Relaxed point defects in TaRu3 (P-6m2)

Each is one defect in a periodic cell, named by the atoms that it adds and removes. Nearby atoms may have rearranged, and its site needn't be the most stable one. Unless it was free, the lattice is the bulk crystal's, which may come from another functional.

One Ta vacancy (Ru36Ta11), relaxed in r2SCAN:
47
Lattice="8.2633 4.7708 0 -8.2633 4.7708 0 27.5442 0 8.9088" pbc="T T T"
Ta 1.307 2.315 0.002
Ta -4.109 2.373 0
Ta 4.109 2.373 0
Ta 5.605 4.746 0.002
Ta -2.754 4.771 0.013
Ta 0 4.797 0
Ta 1.351 7.252 0.002
Ru 6.906 3.983 2.335
Ru 9.624 3.989 2.335
Ru 8.26 6.34 2.335
Ru 5.51 1.581 2.36
Ru 8.259 1.608 2.376
Ru 1.383 3.981 2.351
Ru 4.124 3.979 2.351
Ru 12.402 3.981 2.36
Ru 11.005 6.348 2.376
Ru 2.756 6.353 2.351
Ru 5.527 6.356 2.376
Ru 6.878 8.75 2.36
Ru 19.281 4.771 4.41
Ru 9.653 2.393 4.454
Ru 12.384 2.378 4.457
Ru 15.16 2.378 4.452
Ru 17.891 2.393 4.454
Ru 8.263 4.771 4.499
Ru 11.006 4.765 4.452
Ru 13.772 4.771 4.454
Ru 16.538 4.765 4.457
Ru 12.394 7.169 4.457
Ru 15.15 7.169 4.452
Ru 13.772 9.527 4.454
Ru 19.286 1.608 6.533
Ru 22.034 1.581 6.549
Ru 15.142 3.981 6.549
Ru 16.54 6.348 6.533
Ru 22.018 6.356 6.533
Ru 20.667 8.75 6.549
Ru 17.92 3.989 6.574
Ru 20.638 3.983 6.574
Ru 23.42 3.979 6.558
Ru 26.161 3.981 6.558
Ru 19.284 6.34 6.574
Ru 24.789 6.353 6.558
Ta 26.237 2.315 8.907
Ta 21.939 4.746 8.907
Ta 30.299 4.771 8.895
Ta 26.193 7.252 8.907

One Ru vacancy (Ru35Ta12), relaxed in r2SCAN:
47
Lattice="8.2633 4.7708 0 -8.2633 4.7708 0 27.5442 0 8.9088" pbc="T T T"
Ta 0.075 4.429 0
Ta -5.771 5.031 0.009
Ta 1.292 7.114 0.006
Ru 6.877 3.977 2.335
Ru 9.65 3.973 2.34
Ru 12.395 3.98 2.33
Ru 5.496 6.363 2.328
Ta 8.371 6.438 2.285
Ru 6.889 8.773 2.317
Ru 5.527 1.62 2.353
Ru 8.263 1.603 2.354
Ru 1.414 4.026 2.37
Ru 4.121 3.977 2.404
Ru 2.776 6.371 2.36
Ru 11.071 6.382 2.36
Ru 12.408 2.405 4.412
Ru 15.148 2.386 4.427
Ru 5.52 4.797 4.437
Ru 8.266 4.779 4.441
Ru 11.025 4.777 4.435
Ru 13.764 4.779 4.432
Ru 16.521 4.773 4.431
Ru 17.923 2.39 4.487
Ru 19.28 4.802 4.51
Ru 12.4 7.16 4.48
Ru 15.158 7.176 4.451
Ru 17.923 7.152 4.484
Ru 22.05 1.588 6.549
Ru 15.133 3.982 6.517
Ru 20.676 3.992 6.548
Ru 26.18 3.985 6.546
Ru 16.496 6.351 6.533
Ru 24.786 6.368 6.517
Ru 20.663 8.75 6.539
Ru 19.287 1.58 6.578
Ru 17.87 3.975 6.564
Ru 23.395 3.987 6.563
Ru 19.335 6.395 6.615
Ru 22.027 6.381 6.562
Ta 26.023 2.258 8.814
Ta 27.359 9.485 8.839
Ta 23.234 2.487 8.889
Ta 24.708 4.727 8.887
Ta 30.21 4.707 8.901
Ta 32.899 4.699 8.908
Ta 26.168 6.973 8.899
Ta 23.336 7.117 8.894

Cu in place of one Ta atom (CuRu36Ta11), relaxed in r2SCAN:
48
Lattice="8.2633 4.7708 0 -8.2633 4.7708 0 27.5442 0 8.9088" pbc="T T T"
Cu 0 0 0
Ta -4.076 2.353 0
Ta -1.316 2.367 0
Ta 1.316 2.367 0
Ta 4.076 2.353 0
Ta -5.556 4.727 0
Ta 5.556 4.727 0
Ta -2.754 4.771 0.016
Ta 0 4.835 0
Ta -1.392 7.219 0
Ta 1.392 7.219 0
Ru 6.898 3.982 2.318
Ru 9.629 3.983 2.318
Ru 8.263 6.347 2.318
Ru 5.509 1.584 2.365
Ru 8.258 1.593 2.378
Ru 1.383 3.981 2.35
Ru 4.124 3.978 2.35
Ru 12.4 3.979 2.365
Ru 2.756 6.354 2.35
Ru 5.514 6.365 2.378
Ru 11.019 6.355 2.378
Ru 6.881 8.749 2.365
Ru 15.163 2.376 4.446
Ru 11.003 4.763 4.446
Ru 19.281 4.771 4.411
Ru 15.15 7.173 4.446
Ru 9.656 2.395 4.454
Ru 12.381 2.376 4.463
Ru 17.888 2.395 4.454
Ru 8.263 4.771 4.498
Ru 13.772 4.771 4.454
Ru 16.542 4.763 4.463
Ru 12.394 7.173 4.463
Ru 13.772 9.523 4.454
Ru 19.287 1.593 6.531
Ru 22.035 1.584 6.544
Ru 15.144 3.979 6.544
Ru 16.526 6.355 6.531
Ru 22.031 6.365 6.531
Ru 20.663 8.749 6.544
Ru 17.916 3.983 6.59
Ru 20.646 3.982 6.59
Ru 23.42 3.978 6.558
Ru 26.161 3.981 6.558
Ru 19.282 6.347 6.59
Ru 24.788 6.354 6.558
Ta 30.299 4.771 8.893

Cu in place of one Ru atom (CuRu35Ta12), relaxed in r2SCAN:
48
Lattice="8.2633 4.7708 0 -8.2633 4.7708 0 27.5442 0 8.9088" pbc="T T T"
Ta -1.373 2.384 0.038
Ta 1.374 2.382 0.038
Ta 8.262 4.775 0.038
Cu 8.263 6.361 2.329
Ru 5.509 1.59 2.378
Ru 8.264 1.583 2.36
Ru 1.391 3.982 2.356
Ru 4.137 3.98 2.36
Ru 6.885 3.962 2.36
Ru 9.639 3.96 2.356
Ru 12.388 3.979 2.36
Ru 2.754 6.361 2.364
Ru 5.496 6.37 2.356
Ru 11.03 6.367 2.36
Ru 6.875 8.754 2.36
Ru 5.519 4.78 4.445
Ru 11.005 4.775 4.445
Ru 16.529 4.757 4.445
Ru 12.388 2.387 4.46
Ru 15.167 2.371 4.469
Ru 17.883 2.377 4.469
Ru 8.267 4.793 4.469
Ru 13.764 4.768 4.457
Ru 19.285 4.776 4.46
Ru 17.906 7.15 4.46
Ru 12.396 7.165 4.457
Ru 15.156 7.151 4.457
Ru 19.289 1.592 6.542
Ru 22.035 1.59 6.533
Ru 15.144 3.982 6.542
Ru 20.674 3.988 6.535
Ru 23.41 3.968 6.542
Ru 16.53 6.341 6.535
Ru 24.79 6.361 6.549
Ru 20.64 8.754 6.535
Ru 17.915 3.979 6.552
Ru 26.164 3.965 6.552
Ru 19.281 6.361 6.554
Ru 22.027 6.369 6.552
Ta 23.417 2.38 8.898
Ta 22.042 4.763 8.904
Ta 24.8 4.77 8.902
Ta 27.548 4.781 8.904
Ta 30.292 4.769 8.898
Ta 33.043 4.769 8.904
Ta 23.407 7.148 8.902
Ta 26.163 7.165 8.902
Ta 28.923 7.163 8.898
